Relaxed structures: Fm-3m Co2MnSi(110) on Fm-3m CoSi2(110)

1 cell of Co2MnSi(110) on 1 of CoSi2(110), with [1-10] along [1-10]; the film is strained by −4.8% and −4.8% in the plane and +5.2% along its normal. The learned potential PET-MAD placed the film on the substrate, for up to three pairs of terminations. DFT then relaxed up to 6 Å on each side of the interface, with the rest of the substrate held and the rest of the film rigid, and the same atoms of each slab alone.

The interface (19 Co, 6 Mn and 20 Si atoms), relaxed in r2SCAN+rVV10:
45
Lattice="3.7533 0 0 0 5.3079 0 0 0 38.4" pbc="T T F"
Co 3.749 0.003 7.456
Si 1.874 1.279 7.525
Si 1.873 4.032 7.52
Si 0 1.322 9.299
Co 1.876 2.656 9.326
Si 0 3.993 9.299
Co 3.751 0.001 11.167
Si 1.876 1.327 11.2
Si 1.876 3.986 11.201
Si 0 1.327 13.05
Co 1.877 2.654 13.05
Si 0 3.981 13.05
Co 0.001 0.002 14.932
Si 1.877 1.313 14.917
Si 1.877 3.994 14.917
Si 0.001 1.309 16.805
Co 1.877 2.653 16.789
Si 0.001 3.983 16.788
Si 1.878 1.336 18.607
Si 1.878 3.883 18.677
Co 0.001 5.292 18.703
Co 1.878 2.544 20.628
Mn 0.001 3.848 20.571
Co 1.878 5.275 20.568
Si 0.001 1.279 20.676
Si 1.878 3.898 22.64
Co 0.002 5.197 22.62
Mn 1.878 1.231 22.656
Co 0.002 2.587 22.653
Si 0.002 1.236 24.671
Co 1.879 2.551 24.671
Mn 0.002 3.894 24.674
Co 1.879 5.231 24.672
Mn 1.878 1.239 26.696
Co 0.002 2.566 26.696
Si 1.878 3.893 26.696
Co 0.002 5.22 26.696
Si 0.002 1.239 28.769
Co 1.878 2.566 28.769
Mn 0.002 3.893 28.769
Co 1.878 5.22 28.769
Mn 1.878 1.239 30.843
Co 0.002 2.566 30.843
Si 1.878 3.893 30.843
Co 0.002 5.22 30.843

The strained slab of Fm-3m Co2MnSi(110) alone (12 Co, 6 Mn and 6 Si atoms), relaxed in r2SCAN+rVV10:
24
Lattice="3.7533 0 0 0 5.3079 0 0 0 24" pbc="T T F"
Mn 0.003 3.914 6.755
Si 0.003 1.26 6.981
Co 1.88 2.522 7.043
Co 1.88 5.306 7.043
Mn 1.88 1.26 9.019
Co 0.003 2.614 8.982
Si 1.88 3.914 8.952
Co 0.003 5.214 8.982
Si 0.003 1.26 11
Co 1.88 2.576 11.018
Mn 0.003 3.914 11.014
Co 1.88 5.252 11.018
Mn 1.88 1.26 13.037
Co 0.003 2.587 13.037
Si 1.88 3.914 13.037
Co 0.003 5.241 13.037
Si 0.003 1.26 15.11
Co 1.88 2.587 15.11
Mn 0.003 3.914 15.11
Co 1.88 5.241 15.11
Mn 1.88 1.26 17.184
Co 0.003 2.587 17.184
Si 1.88 3.914 17.184
Co 0.003 5.241 17.184
